Relaxed crystal structures

Gd3Pd7P4 (C2/m), relaxed in r2SCAN:
{"group": "C2/m", "cell": {"a": 15.412, "b": 4.007, "c": 9.42, "beta": 125.78}, "sites": [["Gd", "2a", 0, 0, 0], ["Gd", "4i", 0.3194, 0, 0.3232], ["Pd", "2c", 0, 0, 0.5], ["Pd", "4i", 0.1669, 0, 0.4193], ["Pd", "4i", 0.3047, 0, 0.9706], ["Pd", "4i", 0.4906, 0, 0.7166], ["P", "4i", 0.1055, 0, 0.8191], ["P", "4i", 0.341, 0, 0.7459]]}

Pd5InP (P4/mmm), relaxed in r2SCAN:
{"group": "P4/mmm", "cell": {"a": 3.946, "c": 6.97}, "sites": [["Pd", "1a", 0, 0, 0], ["Pd", "4i", 0, 0.5, 0.299], ["In", "1c", 0.5, 0.5, 0], ["P", "1b", 0, 0, 0.5]]}

PdP3 (Im-3), relaxed in r2SCAN:
{"group": "Im-3", "cell": {"a": 8.181}, "sites": [["Pd", "8c", 0.25, 0.25, 0.25], ["P", "24g", 0, 0.3639, 0.1346]]}

PdZnP (Pnma), relaxed in r2SCAN:
{"group": "Pnma", "cell": {"a": 6.748, "b": 4.324, "c": 6.234}, "sites": [["Zn", "4c", -0.049, 0.25, 0.6768], ["Pd", "4c", 0.1143, 0.25, 0.0621], ["P", "4c", 0.7386, 0.25, 0.0583]]}

PdZnP (Pnma), relaxed in r2SCAN:
{"group": "Pnma", "cell": {"a": 6.158, "b": 4.353, "c": 8.427}, "sites": [["Pd", "4c", -0.0993, 0.25, 0.5659], ["Zn", "4c", 0.0936, 0.25, 0.1241], ["P", "4c", 0.7151, 0.25, 0.1142]]}

Pd5SnP (P4/mmm), relaxed in r2SCAN:
{"group": "P4/mmm", "cell": {"a": 3.963, "c": 6.955}, "sites": [["Pd", "1a", 0, 0, 0], ["Pd", "4i", 0, 0.5, 0.2988], ["Sn", "1c", 0.5, 0.5, 0], ["P", "1b", 0, 0, 0.5]]}

Pd5SbP (P4/mmm), relaxed in BEEF-vdW:
{"group": "P4/mmm", "cell": {"a": 4.017, "c": 7.171}, "sites": [["Pd", "1a", 0, 0, 0], ["Pd", "4i", 0, 0.5, 0.3025], ["Sb", "1c", 0.5, 0.5, 0], ["P", "1b", 0, 0, 0.5]]}

Pd6Ge2P (P-62m), relaxed in BEEF-vdW:
{"group": "P-62m", "cell": {"a": 6.793, "c": 3.446}, "sites": [["Pd", "3f", 0.2578, 0, 0], ["Pd", "3g", 0.6069, 0, 0.5], ["Ge", "2c", "1/3", "2/3", 0], ["P", "1b", 0, 0, 0.5]]}

Pd6Ge2P (P-62m), relaxed in r2SCAN:
{"group": "P-62m", "cell": {"a": 6.631, "c": 3.469}, "sites": [["Pd", "3f", 0.2578, 0, 0], ["Pd", "3g", 0.6067, 0, 0.5], ["Ge", "2c", "1/3", "2/3", 0], ["P", "1b", 0, 0, 0.5]]}

Pd6Si2P (P-62m), relaxed in r2SCAN:
{"group": "P-62m", "cell": {"a": 6.48, "c": 3.495}, "sites": [["Pd", "3f", 0.2662, 0, 0], ["Pd", "3g", 0.6066, 0, 0.5], ["Si", "2c", "1/3", "2/3", 0], ["P", "1b", 0, 0, 0.5]]}

Pd6Ge2P (P-6), relaxed in r2SCAN:
{"group": "P-6", "cell": {"a": 6.539, "c": 3.602}, "sites": [["Pd", "3j", 0.2793, 0.0174, 0], ["Pd", "3k", 0.6015, 0.9908, 0.5], ["Ge", "1b", 0, 0, 0.5], ["Ge", "1c", "1/3", "2/3", 0], ["P", "1e", "2/3", "1/3", 0]]}

Pd6Si2P (P-6), relaxed in BEEF-vdW:
{"group": "P-6", "cell": {"a": 6.525, "c": 3.599}, "sites": [["Pd", "3j", 0.2732, 0.0178, 0], ["Pd", "3k", 0.5915, 0.9711, 0.5], ["Si", "1b", 0, 0, 0.5], ["Si", "1c", "1/3", "2/3", 0], ["P", "1e", "2/3", "1/3", 0]]}

Pd6As2P (I4/mmm), relaxed in BEEF-vdW:
{"group": "I4/mmm", "cell": {"a": 3.975, "c": 18.846}, "sites": [["P", "2a", 0, 0, 0], ["Pd", "8g", 0, 0.5, 0.0771], ["Pd", "4e", 0, 0, 0.2006], ["As", "4e", 0, 0, 0.3304]]}

Pd6As2P (I4/mmm), relaxed in r2SCAN:
{"group": "I4/mmm", "cell": {"a": 3.928, "c": 18.471}, "sites": [["P", "2a", 0, 0, 0], ["Pd", "8g", 0, 0.5, 0.0777], ["Pd", "4e", 0, 0, 0.2013], ["As", "4e", 0, 0, 0.331]]}

Pd6As2P (C2/m), relaxed in r2SCAN:
{"group": "C2/m", "cell": {"a": 5.661, "b": 5.497, "c": 9.375, "beta": 103.7}, "sites": [["Pd", "4i", 0.1546, 0, 0.3996], ["Pd", "8j", 0.1888, 0.25, 0.8436], ["As", "4i", 0.3629, 0, 0.6568], ["P", "2a", 0, 0, 0]]}

Pd6Ga2P (P-62m), relaxed in BEEF-vdW:
{"group": "P-62m", "cell": {"a": 6.866, "c": 3.363}, "sites": [["Pd", "3f", 0.2516, 0, 0], ["Pd", "3g", 0.6015, 0, 0.5], ["Ga", "2c", "1/3", "2/3", 0], ["P", "1b", 0, 0, 0.5]]}

Pd6As2P (P-62m), relaxed in r2SCAN:
{"group": "P-62m", "cell": {"a": 6.628, "c": 3.579}, "sites": [["Pd", "3f", 0.2542, 0, 0], ["Pd", "3g", 0.6103, 0, 0.5], ["As", "2c", "1/3", "2/3", 0], ["P", "1b", 0, 0, 0.5]]}

Pd6Ge2P (P3), relaxed in r2SCAN:
{"group": "P3", "cell": {"a": 6.561, "c": 7.122}, "sites": [["Pd", "3d", 0.274, 0.0152, 0.008], ["Pd", "3d", 0.2611, 0.0013, 0.4935], ["Pd", "3d", 0.6063, 0.9937, 0.25], ["Pd", "3d", 0.6017, 0.9983, 0.7518], ["P", "1a", 0, 0, 0.249], ["Ge", "1a", 0, 0, 0.7527], ["Ge", "1b", "1/3", "2/3", 0.001], ["Ge", "1b", "1/3", "2/3", 0.5021], ["P", "1c", "2/3", "1/3", -0.0027], ["Ge", "1c", "2/3", "1/3", 0.4982]]}

Pd6Ge2P (Pnma), relaxed in r2SCAN:
{"group": "Pnma", "cell": {"a": 6.519, "b": 11.109, "c": 7.421}, "sites": [["Pd", "4c", 0.0347, 0.25, 0.6468], ["Pd", "8d", 0.0321, 0.579, 0.6595], ["Pd", "4c", 0.1365, 0.25, 0.0893], ["Pd", "8d", 0.1353, 0.5892, 0.0655], ["P", "4c", 0.7537, 0.25, 0.12], ["Ge", "8d", 0.7521, 0.5852, 0.125]]}
